Relaxed surfaces of MnW2B4 (Immm)

Miller indices refer to the conventional cell with roughly a = 3.0 Å, b = 3.1 Å, c = 13.7 Å. A slab's termination, or an adsorbate's site, needn't be the most stable one. Unless it was free, the lattice is the bulk crystal's, which may come from another functional.

A (112) slab (24 B, 6 Mn and 12 W atoms, net moment 9.8 μB), relaxed in PBEsol:
42
Lattice="4.3324 0 0 -0.0403 7.1381 0 0 0 26.0404" pbc="T T F"
B 1.061 1.601 7.38
W 3.215 2.095 7.741
B 0.014 5.699 7.745
B 0.042 0.225 7.809
B 3.178 4.454 8.011
Mn 2.096 6.461 8.066
W 1.018 3.809 8.164
B 3.316 0.663 9.398
W 1.128 1.371 9.683
B 2.226 5.007 9.651
W 3.288 3.102 10.146
Mn 0.046 5.775 10.08
B 2.21 6.601 10.199
B 1.115 3.786 10.375
B 1.181 0.037 11.514
W 3.346 0.742 11.71
B 0.08 4.356 11.743
Mn 2.239 5.141 11.997
W 1.173 2.442 12.238
B 0.079 5.958 12.271
B 3.341 3.119 12.462
B 3.359 6.557 13.578
W 1.235 0.096 13.802
B 2.289 3.718 13.769
Mn 0.129 4.535 14.043
W 3.395 1.796 14.33
B 2.287 5.32 14.297
B 1.227 2.501 14.527
B 1.253 5.89 15.665
B 0.158 3.075 15.841
W 3.412 6.574 15.894
Mn 2.322 3.901 15.96
W 1.28 1.167 16.357
B 0.141 4.669 16.389
B 3.424 1.875 16.642
W 1.35 5.867 17.876
Mn 0.272 3.215 17.974
B 3.522 5.222 18.03
B 2.366 2.313 18.231
W 3.525 0.443 18.299
B 2.353 3.977 18.295
B 1.347 0.937 18.66

A (015) slab (24 B, 6 Mn and 12 W atoms, net moment 10.7 μB), relaxed in PBEsol:
42
Lattice="3.0348 0 0 1.5174 10.2961 0 0 0 25.7326" pbc="T T F"
B 1.517 5.394 7.365
B 3.035 4.755 7.457
B 3.035 9.192 7.58
W 1.517 3.1 7.725
B 1.517 8.511 7.821
W 3.035 0.534 7.971
Mn 3.035 6.931 8.003
B 1.517 1.315 9.44
B 1.517 7.577 9.405
W 1.517 5.261 9.644
Mn 3.035 9.28 9.924
W 3.035 2.956 9.957
B 3.035 0.658 10.14
B 3.035 6.917 10.141
B 1.517 3.644 11.531
B 1.517 9.895 11.459
W 1.517 7.621 11.692
Mn 1.517 1.311 11.827
W 3.035 5.283 11.984
B 3.035 3.028 12.248
B 3.035 9.277 12.179
B 3.035 1.913 13.484
B 1.517 5.96 13.554
W 1.517 9.953 13.749
Mn 1.517 3.63 13.905
W 3.035 7.616 14.04
B 1.517 1.297 14.202
B 3.035 5.342 14.274
B 3.035 4.283 15.593
B 1.517 8.32 15.592
W 3.035 1.985 15.775
Mn 1.517 5.957 15.808
W 3.035 9.976 16.089
B 1.517 3.626 16.293
B 3.035 7.66 16.328
Mn 1.517 8.306 17.73
W 3.035 4.407 17.761
B 3.035 6.726 17.912
W 1.517 1.84 18.008
B 1.517 6.044 18.153
B 3.035 0.186 18.276
B 3.035 9.842 18.367

A (001) slab (16 B, 4 Mn and 8 W atoms, net moment 8.1 μB), relaxed in PBEsol:
28
Lattice="3.0348 0 0 0 6.1837 0 0 0 28.3432" pbc="T T F"
Mn 0 0 7.712
B 1.517 1.453 8.148
B 1.517 4.73 8.148
B 0 1.643 8.953
B 0 4.541 8.953
W 1.517 3.092 9.789
W 1.517 0 9.933
W 0 1.542 11.653
W 0 4.641 11.653
B 1.517 0 12.397
B 1.517 3.092 12.366
B 0 0 13.337
B 0 3.092 13.329
Mn 1.517 1.562 14.172
Mn 1.517 4.622 14.172
B 0 0 15.006
B 0 3.092 15.014
B 1.517 0 15.946
B 1.517 3.092 15.977
W 0 1.542 16.691
W 0 4.641 16.691
W 1.517 0 18.41
W 1.517 3.092 18.554
B 0 1.643 19.39
B 0 4.541 19.39
B 1.517 1.453 20.195
B 1.517 4.73 20.195
Mn 0 0 20.631

A (110) slab (40 B, 10 Mn and 20 W atoms, net moment 15.5 μB), relaxed in PBEsol:
70
Lattice="4.3324 0 0 0 13.6032 0 0 0 25.5691" pbc="T T F"
B 4.317 5.994 7.514
B 4.317 7.609 7.514
Mn 2.132 6.802 7.714
B 3.179 4.855 8.077
B 3.179 8.749 8.077
B 1.079 1.991 8.4
B 1.079 11.612 8.4
W 1.035 4.336 8.484
W 1.035 9.267 8.484
W 3.232 2.587 8.581
W 3.232 11.016 8.581
B 0.072 0.853 9.32
B 0.072 12.75 9.32
B 2.238 5.953 9.576
B 2.238 7.65 9.576
Mn 2.146 0 9.652
Mn 0.071 6.802 9.731
B 3.323 1.72 10.59
W 3.293 4.275 10.584
B 1.119 4.995 10.602
B 1.119 8.608 10.602
W 3.293 9.328 10.584
B 3.323 11.884 10.59
W 1.138 2.489 10.656
W 1.138 11.114 10.656
B 2.241 0.838 11.697
B 0.087 5.956 11.722
Mn 2.285 6.802 11.743
B 0.087 7.647 11.722
B 2.241 12.765 11.697
Mn 0.061 0 11.763
B 1.191 1.789 12.798
W 3.359 2.514 12.778
W 1.175 4.288 12.791
B 3.343 5.013 12.771
B 3.343 8.59 12.771
W 1.175 9.315 12.791
W 3.359 11.09 12.778
B 1.191 11.814 12.798
Mn 2.249 0 13.826
B 0.115 0.846 13.847
Mn 0.14 6.802 13.806
B 0.115 12.758 13.847
B 2.293 5.964 13.872
B 2.293 7.639 13.872
W 3.396 4.312 14.913
W 3.396 9.291 14.913
B 3.415 1.806 14.967
W 1.241 2.527 14.985
B 1.211 5.082 14.979
B 1.211 8.521 14.979
W 1.241 11.077 14.985
B 3.415 11.797 14.967
Mn 0.13 0 15.838
Mn 2.388 6.802 15.917
B 2.296 0.849 15.994
B 2.296 12.754 15.994
B 0.129 5.949 16.249
B 0.129 7.655 16.249
W 1.302 4.214 16.988
W 1.302 9.389 16.988
W 3.499 2.466 17.085
W 3.499 11.137 17.085
B 3.455 4.81 17.169
B 3.455 8.793 17.169
B 1.355 1.947 17.492
B 1.355 11.656 17.492
Mn 2.402 0 17.855
B 0.217 0.807 18.055
B 0.217 12.796 18.055
